Relaxed structures from a DFT study of the In vacancy at the perfect screw dislocation in InP (F-43m)

They can include metastable forms and reference structures, such as a clean host or a free molecule. Learned potentials proposed many of the starting structures, and made any amorphous part.

The defect in the dipole's cell (In287P288, charge -1), relaxed in r2SCAN:
575
Lattice="22.1075 -20.4519 2.0873 21.4886 20.4519 -2.0897 0 0 16.707" pbc="T T T"
In 31.325 10.652 -1.026
P 14.386 9.736 -0.779
P 28.897 9.868 -0.806
In 14.389 7.179 -0.693
P 26.496 6.459 -0.632
P 21.651 9.795 -0.572
In 16.799 10.592 -0.634
In 24.064 10.658 -0.619
P 16.792 13.146 -0.596
In 26.46 14.096 -0.639
P 19.257 6.372 -0.538
In 21.667 7.239 -0.526
P 24.051 13.218 -0.543
In 19.198 14.015 -0.511
In 19.295 3.82 -0.369
P 19.171 16.567 -0.341
In 21.571 17.446 -0.323
In 17.118 0.409 -0.021
In 42.344 0.401 0.046
P 21.483 19.993 -0.012
P 14.782 -0.527 0.064
P 39.957 -0.487 0.055
In 6.017 0.49 0.115
In 24.305 0.452 0.055
In 21.907 -2.974 0.312
P 26.717 -3.8 0.422
In 14.703 -3.069 0.425
P 5.916 3.03 0.425
In 37.425 3.742 0.446
In 29.131 -2.964 0.561
P 35.026 2.811 0.581
P 12.35 -4.042 0.746
In 8.324 3.851 0.688
In 12.287 -6.56 0.824
P 8.327 6.418 0.795
P 31.571 -7.165 0.932
In 32.587 7.246 0.905
In 31.613 -9.743 1.015
P 10.737 9.799 1.035
P 32.56 9.802 1.024
In 10.74 7.232 1.142
P 9.838 -7.242 1.184
In 33.993 -6.369 1.241
In 30.164 4.031 1.23
P 30.144 6.542 1.224
P 33.932 -3.792 1.313
In 13.155 10.627 1.265
In 27.693 10.685 1.327
P 13.233 2.895 1.392
P 15.614 6.345 1.43
P 27.694 13.25 1.416
P 11.155 -0.612 1.533
In 18.027 7.203 1.533
In 25.295 7.252 1.491
P 18.015 9.76 1.471
P 25.283 9.814 1.461
In 20.425 10.625 1.518
In 15.559 14.018 1.471
P 4.941 -3.796 1.646
In 7.338 -2.883 1.569
P 27.785 3.135 1.555
In 15.631 3.785 1.594
P 22.882 6.396 1.572
P 20.41 13.181 1.577
In 22.818 14.048 1.566
In 36.366 -3.015 1.653
P 20.514 2.96 1.748
In 22.918 3.841 1.738
P 22.784 16.602 1.747
In 28.064 0.635 1.859
In 13.465 0.386 2.018
P 18.23 -0.463 2.132
P 36.148 -0.495 2.09
In 2.371 0.443 2.091
In 20.633 0.416 2.095
In 38.596 0.351 2.127
P 7.238 -0.361 2.18
P 25.65 -0.36 2.175
P 20.795 -17.499 2.417
In 23.196 -16.612 2.423
P 23.15 -3.806 2.418
In 18.29 -3.014 2.401
P 15.888 -3.89 2.538
In 25.575 -2.931 2.516
P 31.076 0.775 2.526
P 38.615 2.902 2.519
In 4.713 3.873 2.531
P 23.175 -14.056 2.575
In 18.326 -13.265 2.613
In 20.736 -9.819 2.626
P 20.737 -7.257 2.573
In 23.148 -6.369 2.59
P 15.915 -14.143 2.71
In 25.582 -13.182 2.655
P 18.326 -10.701 2.675
P 25.579 -10.623 2.685
P 27.968 -7.182 2.74
In 15.896 -6.446 2.675
In 11.036 -3.022 2.706
In 27.986 -9.737 2.829
P 30.247 -3.611 2.848
P 9.553 3.124 2.848
In 33.816 3.694 2.761
In 13.495 -9.853 2.888
P 13.491 -7.299 2.927
P 33.758 6.276 2.93
In 30.34 -6.213 2.968
In 9.485 0.588 3.099
P 31.37 2.871 3.167
In 31.328 10.646 3.157
P 35.253 -7.267 3.318
In 8.624 -6.34 3.321
In 32.656 -2.774 3.321
P 11.979 6.357 3.28
In 11.987 3.785 3.402
In 28.918 7.245 3.383
P 14.37 9.781 3.39
P 28.91 9.811 3.386
P 8.661 -3.765 3.521
In 14.387 7.216 3.483
In 16.788 10.617 3.541
In 26.453 14.083 3.533
P 19.244 6.352 3.638
P 26.516 6.369 3.564
P 21.643 9.783 3.605
In 24.056 10.645 3.561
P 16.771 13.174 3.573
P 24.047 13.205 3.633
P 37.638 -3.885 3.707
P 16.858 2.919 3.73
In 26.564 3.796 3.712
In 21.654 7.225 3.654
In 19.182 14.032 3.667
In 3.695 -2.962 3.781
In 40.04 -3.026 3.838
P 24.144 2.973 3.83
In 19.271 3.794 3.804
P 19.147 16.586 3.834
In 21.549 17.459 3.857
P 39.959 -0.478 4.122
P 32.258 -0.322 4.053
P 3.531 -0.426 4.168
P 21.883 -0.446 4.175
In 16.91 0.381 4.152
In 24.294 0.425 4.189
In 42.352 0.403 4.171
P 21.448 20.006 4.164
P 14.467 -0.487 4.263
In 5.903 0.45 4.255
In 34.781 0.355 4.308
P 24.421 -17.461 4.49
In 19.539 -16.673 4.525
P 19.502 -3.878 4.495
In 21.906 -2.996 4.479
P 26.767 -3.805 4.636
In 14.632 -3.035 4.599
P 5.943 3.013 4.603
P 19.536 -14.11 4.686
P 26.802 -14.023 4.748
In 21.945 -13.228 4.667
P 21.944 -10.668 4.716
P 17.109 -7.315 4.747
P 24.349 -7.233 4.697
In 19.515 -6.435 4.657
In 37.366 3.734 4.66
In 14.69 -13.32 4.839
In 17.106 -9.876 4.778
In 24.354 -9.789 4.76
In 26.76 -6.346 4.808
In 29.208 -13.158 4.936
P 14.7 -10.758 4.929
P 29.207 -10.602 4.932
P 12.191 -3.784 4.896
In 29.078 -2.586 4.929
P 34.946 2.894 4.866
In 8.325 3.967 4.909
P 31.608 -7.189 5.045
In 12.225 -6.38 4.995
P 8.315 6.501 4.983
In 32.533 7.133 5.082
In 31.62 -9.751 5.159
P 32.532 9.714 5.189
P 10.739 9.819 5.202
In 10.75 7.254 5.312
P 9.828 -7.234 5.367
In 34.025 -6.357 5.357
P 34.004 -3.816 5.359
P 30.145 6.209 5.365
In 13.146 10.671 5.445
In 30.143 3.58 5.471
In 27.681 10.67 5.488
P 13.214 2.829 5.6
P 15.604 6.32 5.594
P 18.008 9.756 5.635
P 25.278 9.787 5.63
P 27.673 13.229 5.591
In 7.359 -2.931 5.72
P 27.783 2.627 5.669
P 22.877 6.381 5.742
In 18.015 7.195 5.704
In 25.296 7.221 5.651
In 20.419 10.625 5.69
P 20.411 13.184 5.742
In 15.546 14.034 5.652
In 22.821 14.054 5.735
P 4.947 -3.814 5.815
In 36.402 -2.997 5.783
In 15.615 3.754 5.777
P 20.507 2.951 5.913
In 22.915 3.823 5.895
P 22.795 16.611 5.909
In 28.016 -0.053 5.986
In 9.46 0.55 6.053
P 18.219 -0.484 6.218
P 36.379 -0.472 6.163
In 20.616 0.402 6.206
In 38.753 0.375 6.236
P 25.462 -0.463 6.298
P 7.12 -0.423 6.307
In 2.354 0.444 6.299
In 13.358 0.345 6.447
P 20.787 -17.502 6.58
In 23.188 -16.619 6.588
P 23.076 -3.869 6.605
In 18.266 -3.031 6.554
P 23.176 -14.062 6.745
P 15.867 -3.919 6.667
In 25.475 -2.999 6.651
P 38.652 2.913 6.684
In 4.707 3.868 6.679
In 18.308 -13.275 6.792
In 25.583 -13.182 6.83
In 20.721 -9.84 6.805
P 20.711 -7.284 6.757
In 15.877 -6.478 6.831
In 23.12 -6.417 6.769
P 15.9 -14.148 6.909
P 18.312 -10.713 6.861
P 25.58 -10.626 6.858
P 27.995 -7.204 6.917
P 30.449 -3.775 6.927
In 13.461 -9.898 7.021
In 27.993 -9.757 7.002
P 13.464 -7.334 7.02
P 9.543 2.986 6.977
In 30.408 -6.317 7.106
In 11.036 -3.134 7.137
In 33.709 3.744 7.068
P 33.757 6.324 7.147
P 33.039 -0.464 7.186
In 31.311 10.602 7.315
P 11.964 6.35 7.448
P 35.228 -7.214 7.506
In 8.598 -6.368 7.507
In 32.852 -2.941 7.474
In 28.919 7.177 7.455
P 14.376 9.751 7.538
P 28.9 9.754 7.517
P 11.153 -0.617 7.623
P 31.335 2.905 7.614
In 11.941 3.783 7.551
In 14.384 7.191 7.645
P 8.607 -3.808 7.733
P 26.531 6.262 7.673
In 16.789 10.604 7.71
In 24.059 10.65 7.724
P 16.781 13.161 7.734
In 26.453 14.093 7.707
In 26.596 3.655 7.771
P 19.25 6.367 7.81
In 21.661 7.231 7.82
P 21.644 9.791 7.777
P 24.045 13.212 7.806
In 19.188 14.025 7.836
P 37.619 -3.867 7.886
In 3.708 -2.948 7.946
P 16.888 2.93 7.908
In 40.024 -3.016 8.024
P 24.135 2.95 7.985
In 19.288 3.814 7.972
P 19.165 16.579 7.995
In 21.567 17.455 8.024
P 21.781 -0.457 8.347
P 39.937 -0.47 8.334
P 3.614 -0.409 8.34
In 17.111 0.4 8.316
In 24.191 0.405 8.309
P 21.476 20.003 8.316
P 14.775 -0.537 8.41
P 28.97 -0.458 8.379
In 35.108 0.29 8.352
In 42.331 0.406 8.364
In 6.015 0.489 8.467
P 24.411 -17.458 8.662
In 19.558 -16.654 8.696
P 19.459 -3.878 8.672
In 21.863 -3.002 8.656
In 31.329 0.463 8.708
In 21.955 -13.225 8.839
In 19.493 -6.434 8.833
P 26.756 -3.817 8.785
In 14.692 -3.081 8.773
P 5.914 3.028 8.776
In 37.4 3.754 8.816
P 19.549 -14.098 8.857
P 26.801 -14.027 8.924
P 21.951 -10.668 8.89
In 24.361 -9.795 8.936
P 17.084 -7.302 8.926
P 24.355 -7.241 8.871
In 29.19 -2.943 8.939
In 14.679 -13.278 9.023
In 17.091 -9.863 8.956
In 26.766 -6.36 8.972
P 35.019 2.843 9.025
In 8.323 3.844 9.042
In 29.203 -13.148 9.147
P 14.675 -10.709 9.109
P 29.21 -10.597 9.123
P 12.34 -4.061 9.096
P 8.325 6.41 9.149
P 31.628 -7.217 9.244
In 12.273 -6.582 9.173
In 32.551 7.225 9.269
In 31.634 -9.777 9.353
P 10.743 9.774 9.39
P 32.545 9.788 9.38
P 9.827 -7.283 9.53
In 10.742 7.212 9.497
In 34.023 -6.351 9.596
In 30.129 3.94 9.636
P 30.116 6.478 9.577
In 13.167 10.589 9.609
In 27.697 10.658 9.631
P 33.996 -3.777 9.69
P 13.233 2.893 9.745
P 27.694 13.229 9.746
P 15.61 6.345 9.772
In 25.319 7.195 9.762
P 18.006 9.762 9.815
P 25.292 9.771 9.775
In 15.576 13.991 9.83
In 7.333 -2.888 9.921
P 11.159 -0.618 9.887
In 15.633 3.784 9.943
P 22.889 6.379 9.903
In 18.024 7.202 9.881
In 20.419 10.625 9.865
P 20.402 13.184 9.924
In 22.812 14.051 9.912
P 4.935 -3.798 9.997
In 36.424 -3.043 10.007
P 27.753 2.976 9.952
P 20.509 2.955 10.088
In 22.919 3.823 10.056
P 22.775 16.606 10.096
P 36.338 -0.503 10.433
In 2.368 0.446 10.435
In 13.471 0.383 10.371
In 20.598 0.411 10.426
In 27.713 0.423 10.361
P 18.203 -0.471 10.479
P 7.234 -0.365 10.533
P 25.336 -0.437 10.46
In 38.736 0.387 10.466
P 20.796 -17.496 10.755
In 23.197 -16.611 10.768
P 23.095 -3.849 10.763
In 18.272 -3.021 10.754
In 25.505 -2.974 10.812
P 23.175 -14.055 10.923
P 20.718 -7.274 10.924
In 23.127 -6.401 10.933
P 15.873 -3.897 10.891
P 38.666 2.929 10.857
In 4.712 3.869 10.881
In 18.326 -13.263 10.964
In 25.583 -13.184 11.006
P 18.321 -10.702 11.027
P 25.584 -10.625 11.037
In 20.73 -9.831 10.975
In 15.883 -6.453 11.027
P 15.919 -14.131 11.07
P 27.999 -7.188 11.096
P 30.463 -3.772 11.129
In 11.035 -3.028 11.056
In 13.479 -9.862 11.241
In 27.992 -9.744 11.182
P 9.553 3.118 11.202
In 33.797 3.793 11.171
P 13.48 -7.306 11.279
In 30.424 -6.339 11.294
P 33.785 6.36 11.308
In 9.483 0.581 11.451
In 31.33 10.673 11.502
In 31.262 0.613 11.561
P 11.977 6.352 11.643
P 35.279 -7.313 11.658
In 8.621 -6.351 11.661
P 31.356 3.161 11.721
In 28.9 7.31 11.689
P 14.374 9.758 11.747
P 28.904 9.863 11.72
In 11.987 3.779 11.758
In 14.392 7.197 11.837
P 8.659 -3.773 11.867
In 32.846 -3.001 11.866
P 26.501 6.429 11.891
P 21.649 9.778 11.945
In 16.791 10.601 11.899
In 24.065 10.633 11.877
P 16.777 13.157 11.939
In 26.457 14.077 11.867
In 26.512 3.874 11.994
P 19.25 6.352 11.985
In 21.665 7.218 11.989
P 24.05 13.197 11.968
In 19.186 14.025 12.026
P 37.683 -3.91 12.063
In 3.689 -2.96 12.131
P 16.865 2.923 12.083
In 40.076 -3.027 12.197
P 24.117 2.994 12.177
In 19.28 3.793 12.154
P 19.153 16.58 12.203
In 21.556 17.458 12.219
P 21.801 -0.451 12.536
P 40.025 -0.477 12.487
P 3.522 -0.424 12.518
P 29.027 -0.369 12.45
In 16.923 0.387 12.517
In 42.406 0.411 12.529
In 24.172 0.45 12.519
P 21.457 20.005 12.539
P 14.477 -0.48 12.621
In 5.897 0.448 12.607
In 35.272 0.383 12.615
P 24.42 -17.46 12.838
P 19.49 -3.876 12.849
In 21.891 -2.998 12.828
In 19.579 -16.65 12.873
P 19.556 -14.092 13.035
In 21.961 -13.215 13.019
P 24.353 -7.225 13.043
In 19.514 -6.429 13.008
P 26.736 -3.793 12.957
In 14.636 -3.028 12.956
P 5.939 3.011 12.956
In 37.45 3.781 12.994
P 26.797 -14.028 13.102
P 21.952 -10.657 13.066
In 17.118 -9.857 13.13
In 24.362 -9.784 13.11
P 17.11 -7.301 13.099
In 26.765 -6.35 13.147
In 29.135 -2.884 13.067
P 32.956 -0.595 13.084
In 14.714 -13.275 13.19
P 12.194 -3.772 13.25
P 35.051 2.904 13.177
In 29.204 -13.173 13.29
P 14.713 -10.721 13.285
P 29.202 -10.62 13.289
In 12.229 -6.367 13.346
In 8.322 3.96 13.263
P 8.311 6.493 13.339
P 31.629 -7.258 13.425
In 32.553 7.235 13.431
In 31.624 -9.812 13.527
P 32.55 9.798 13.549
P 10.732 9.808 13.588
P 9.83 -7.212 13.717
In 10.745 7.243 13.679
In 34.077 -6.559 13.757
P 34.139 -4.039 13.826
In 30.099 3.939 13.8
P 30.118 6.487 13.76
In 13.161 10.599 13.828
In 27.681 10.704 13.833
P 27.675 13.257 13.939
P 13.219 2.833 13.958
P 15.61 6.32 13.955
In 25.279 7.276 13.984
P 18.017 9.749 13.993
P 25.274 9.831 13.974
In 20.431 10.618 14.039
In 15.558 13.993 14.031
In 7.359 -2.932 14.068
P 27.717 3.055 14.108
In 15.622 3.754 14.134
P 22.878 6.395 14.096
In 18.025 7.189 14.058
P 20.42 13.177 14.098
In 22.832 14.044 14.083
P 4.947 -3.817 14.16
In 36.494 -3.085 14.173
P 20.512 2.96 14.276
In 22.913 3.838 14.256
P 22.802 16.603 14.265
In 9.458 0.547 14.405
In 27.758 0.515 14.427
P 18.237 -0.47 14.595
P 36.577 -0.547 14.56
P 25.394 -0.4 14.629
In 20.636 0.415 14.609
In 38.907 0.388 14.636
P 7.117 -0.424 14.658
In 2.362 0.443 14.662
In 13.365 0.351 14.805
P 20.811 -17.494 14.933
In 23.206 -16.611 14.943
P 23.104 -3.83 14.947
In 18.281 -3.017 14.918
P 15.88 -3.9 15.025
In 25.507 -2.944 14.997
P 38.695 2.921 15.029
In 4.709 3.87 15.036
P 23.181 -14.055 15.101
In 18.342 -13.247 15.143
P 20.727 -7.26 15.107
In 23.135 -6.386 15.114
In 25.587 -13.18 15.186
P 18.332 -10.688 15.212
P 25.575 -10.624 15.213
In 20.74 -9.818 15.157
In 15.894 -6.455 15.188
P 30.388 -3.81 15.247
P 15.936 -14.111 15.254
P 27.976 -7.209 15.266
P 33.007 -0.635 15.338
P 9.542 2.985 15.332
In 33.794 3.799 15.329
In 13.484 -9.854 15.376
In 27.986 -9.765 15.354
P 13.479 -7.296 15.376
In 30.393 -6.366 15.453
In 11.041 -3.125 15.491
P 33.783 6.365 15.47
In 32.821 -3.16 15.789
P 31.353 3.112 15.837
P 11.966 6.348 15.811
P 35.252 -7.301 15.921
In 8.604 -6.351 15.86
In 11.939 3.781 15.908
In 28.897 7.324 15.862
P 11.156 -0.61 15.977
P 8.611 -3.793 16.085
In 26.506 3.912 16.181
P 37.637 -3.909 16.3
In 3.714 -2.953 16.299
P 16.894 2.936 16.269
In 40.035 -3.028 16.401
P 24.134 2.993 16.37
P 28.949 -0.475 16.504
In 31.193 0.68 16.545
In 35.2 0.297 16.554
P 3.619 -0.413 16.701
P 21.874 -0.42 16.743
P 24.414 -17.458 17.023
P 19.497 -3.853 17.027
In 19.598 -16.64 17.053
P 19.562 -14.086 17.214
In 21.966 -13.213 17.197
P 21.954 -10.656 17.246
P 24.346 -7.227 17.221
In 19.516 -6.412 17.189
P 26.801 -14.024 17.281
In 17.112 -9.844 17.309
In 24.362 -9.784 17.293
P 17.105 -7.282 17.28
In 26.753 -6.354 17.323
In 14.711 -13.25 17.365
In 29.203 -13.146 17.501
P 14.695 -10.685 17.46
P 29.202 -10.592 17.477
